Relaxed structures: Ti4N3

Films of Ti4N3 with (11-20) faces were cut to different thicknesses. Each has the bulk's composition, and bare surfaces. The in-plane lattice was held at the bulk's, and all atoms relaxed.

The (11-20) surface of Ti4N3 (R-3m), 4.5 Å film, relaxed in r2SCAN:
21
Lattice="9.7936 0.0007 0 -0.9142 5.1002 0 0 0 15.9716" pbc="T T F"
N 7.222 0.2 6.536
N -0.457 2.55 6.505
N 1.658 4.901 6.536
Ti 5.95 1.571 6.552
Ti 2.93 3.53 6.552
Ti 1.048 1.229 6.666
Ti 7.832 3.872 6.666
N 0 0 7.986
Ti 3.609 0.838 7.986
Ti 8.324 1.385 7.986
N 2.116 2.314 7.986
N 6.764 2.787 7.986
Ti 0.556 3.716 7.986
Ti 5.271 4.263 7.986
Ti 1.048 1.229 9.306
Ti 7.832 3.872 9.306
N 7.222 0.2 9.435
Ti 5.95 1.571 9.42
Ti 2.93 3.53 9.42
N 1.658 4.901 9.435
N -0.457 2.55 9.466

The (11-20) surface of Ti4N3 (R-3m), 4.5 Å film, relaxed in PBEsol:
21
Lattice="9.725 0.0001 0 -0.908 5.0661 0 0 0 15.9716" pbc="T T F"
N 7.163 0.204 6.536
N -0.454 2.533 6.503
N 1.654 4.862 6.536
Ti 5.905 1.578 6.565
Ti 2.912 3.489 6.565
Ti 1.039 1.215 6.666
Ti 7.778 3.851 6.666
N 0 0 7.986
Ti 3.572 0.825 7.986
Ti 8.262 1.384 7.986
N 2.098 2.284 7.986
N 6.719 2.782 7.986
Ti 0.554 3.683 7.986
Ti 5.244 4.242 7.986
Ti 1.039 1.215 9.305
Ti 7.778 3.851 9.305
N 7.163 0.204 9.435
Ti 5.905 1.578 9.406
Ti 2.912 3.489 9.406
N 1.654 4.862 9.435
N -0.454 2.533 9.469

The (11-20) surface of Ti4N3 (R-3m), 5.9 Å film, relaxed in r2SCAN:
28
Lattice="9.7936 0.0007 0 -0.9142 5.1002 0 0 0 17.4574" pbc="T T F"
N 7.239 0.255 6.536
Ti 5.914 1.599 6.545
N -0.457 2.55 6.52
Ti 2.965 3.502 6.545
N 1.64 4.846 6.536
Ti 1.043 1.193 6.663
Ti 7.836 3.908 6.663
N 0 0 7.913
N 2.126 2.282 7.928
N 6.754 2.818 7.928
Ti 3.558 0.798 7.954
Ti 8.302 1.404 7.955
Ti 0.578 3.697 7.955
Ti 5.321 4.303 7.954
N 7.211 0.268 9.53
Ti 1.035 1.147 9.503
Ti 5.778 1.753 9.503
N -0.457 2.55 9.545
Ti 3.101 3.348 9.503
Ti 7.844 3.954 9.503
N 1.669 4.833 9.53
Ti 8.294 1.358 10.795
Ti 0.586 3.743 10.795
N 0 0 10.938
Ti 3.423 0.952 10.912
N 2.097 2.295 10.921
N 6.782 2.806 10.921
Ti 5.457 4.149 10.912

The (11-20) surface of Ti4N3 (R-3m), 5.9 Å film, relaxed in PBEsol:
28
Lattice="9.725 0.0001 0 -0.908 5.0661 0 0 0 17.4574" pbc="T T F"
N 7.179 0.251 6.535
N -0.454 2.533 6.524
N 1.637 4.815 6.535
Ti 5.87 1.594 6.561
Ti 2.946 3.472 6.561
Ti 1.033 1.184 6.677
Ti 7.784 3.882 6.677
N 0 0 7.924
N 2.117 2.263 7.939
N 6.7 2.803 7.939
Ti 3.524 0.784 7.97
Ti 8.24 1.399 7.966
Ti 0.577 3.667 7.966
Ti 5.293 4.282 7.97
N 7.154 0.27 9.518
Ti 1.031 1.134 9.491
Ti 5.747 1.749 9.487
N -0.454 2.533 9.533
Ti 3.07 3.317 9.487
Ti 7.786 3.932 9.491
N 1.663 4.797 9.518
Ti 8.238 1.349 10.78
Ti 0.579 3.717 10.78
N 0 0 10.934
Ti 3.4 0.939 10.897
N 2.092 2.282 10.922
N 6.725 2.784 10.922
Ti 5.416 4.127 10.897

The (11-20) surface of Ti4N3 (R-3m), 7.4 Å film, relaxed in r2SCAN:
35
Lattice="9.7936 0.0007 0 -0.9142 5.1002 0 0 0 18.9432" pbc="T T F"
N 7.217 0.272 6.541
Ti 5.909 1.638 6.53
N -0.457 2.55 6.531
Ti 2.971 3.463 6.53
N 1.662 4.829 6.541
Ti 1.055 1.187 6.668
Ti 7.824 3.914 6.668
N 0 0 7.92
Ti 3.608 0.778 7.944
Ti 8.294 1.402 7.907
N 2.111 2.236 7.949
N 6.768 2.865 7.949
Ti 0.586 3.699 7.907
Ti 5.271 4.323 7.944
N 7.216 0.303 9.472
Ti 1.06 1.145 9.472
Ti 5.854 1.787 9.472
N -0.457 2.55 9.472
Ti 3.026 3.314 9.472
Ti 7.82 3.956 9.472
N 1.663 4.798 9.472
N 0 0 11.023
Ti 3.608 0.778 10.999
Ti 8.294 1.402 11.036
N 2.111 2.236 10.994
N 6.768 2.865 10.994
Ti 0.586 3.699 11.036
Ti 5.271 4.323 10.999
Ti 1.055 1.187 12.276
Ti 7.824 3.914 12.276
N 7.217 0.272 12.402
Ti 5.909 1.638 12.414
N -0.457 2.55 12.412
Ti 2.971 3.463 12.414
N 1.662 4.829 12.402

The (11-20) surface of Ti4N3 (R-3m), 7.4 Å film, relaxed in PBEsol:
35
Lattice="9.725 0.0001 0 -0.908 5.0661 0 0 0 18.9432" pbc="T T F"
N 7.161 0.266 6.545
N -0.454 2.533 6.542
N 1.656 4.8 6.545
Ti 5.868 1.633 6.552
Ti 2.949 3.433 6.552
Ti 1.041 1.176 6.687
Ti 7.776 3.89 6.687
N 0 0 7.942
Ti 8.229 1.398 7.932
Ti 0.588 3.668 7.932
Ti 3.57 0.768 7.957
N 2.103 2.219 7.962
N 6.714 2.847 7.962
Ti 5.247 4.299 7.957
N 7.155 0.299 9.472
Ti 1.055 1.136 9.472
Ti 5.809 1.778 9.472
N -0.454 2.533 9.472
Ti 3.008 3.289 9.472
Ti 7.762 3.931 9.472
N 1.662 4.767 9.472
N 0 0 11.001
Ti 3.57 0.768 10.987
Ti 8.229 1.398 11.011
N 2.103 2.219 10.982
N 6.714 2.847 10.982
Ti 0.588 3.668 11.011
Ti 5.247 4.299 10.987
Ti 1.041 1.176 12.256
Ti 7.776 3.89 12.256
N 7.161 0.266 12.398
Ti 5.868 1.633 12.392
N -0.454 2.533 12.401
Ti 2.949 3.433 12.392
N 1.656 4.8 12.398
